Relaxed structures from a DFT study of anatase TiO2; (001) film clamped to the lattice of LaNiO3

They can include metastable forms, forms that only their symmetry keeps from distorting, and reference structures, such as a clean host or a free molecule. Many lattices were held, and may come from another functional. Learned potentials proposed many of the starting structures, and made any amorphous part.

A crystal, started in the perovskite structure (LaNiO3), loosely relaxed in PBEsol with the lattice free:
{"group": "C2/c", "cell": {"a": 9.17, "b": 5.421, "c": 5.328, "beta": 124.33}, "sites": [["La", "4e", 0, 0.2498, 0.75], ["Ni", "4d", 0.25, 0.25, 0.5], ["O", "4e", 0, 0.302, 0.25], ["O", "8f", 0.2237, 0.0213, 0.2023]]}

A crystal, started in the perovskite structure (LaNiO3), loosely relaxed in r2SCAN+rVV10 with the lattice free:
{"group": "C2/c", "cell": {"a": 9.241, "b": 5.436, "c": 5.362, "beta": 125.05}, "sites": [["La", "4e", 0, 0.2514, 0.75], ["Ni", "4d", 0.25, 0.25, 0.5], ["O", "4e", 0, 0.1986, 0.25], ["O", "8f", 0.2235, 0.493, 0.2165]]}

A crystal, started in the anatase structure (TiO2), relaxed in r2SCAN+rVV10 while clamped as a (001) film:
{"group": "I4_1/amd", "origin": 2, "cell": {"a": 3.806, "c": 9.418}, "sites": [["O", "8e", 0, 0.25, 0.1655], ["Ti", "4b", 0, 0.25, 0.375]]}

A crystal, started in the perovskite structure (LaNiO3), loosely relaxed in LDA with the lattice free:
{"group": "C2/c", "cell": {"a": 9.095, "b": 5.365, "c": 5.282, "beta": 124.5}, "sites": [["La", "4e", 0, 0.2498, 0.75], ["Ni", "4d", 0.25, 0.25, 0.5], ["O", "4e", 0, 0.2974, 0.25], ["O", "8f", 0.226, 0.0182, 0.2077]]}
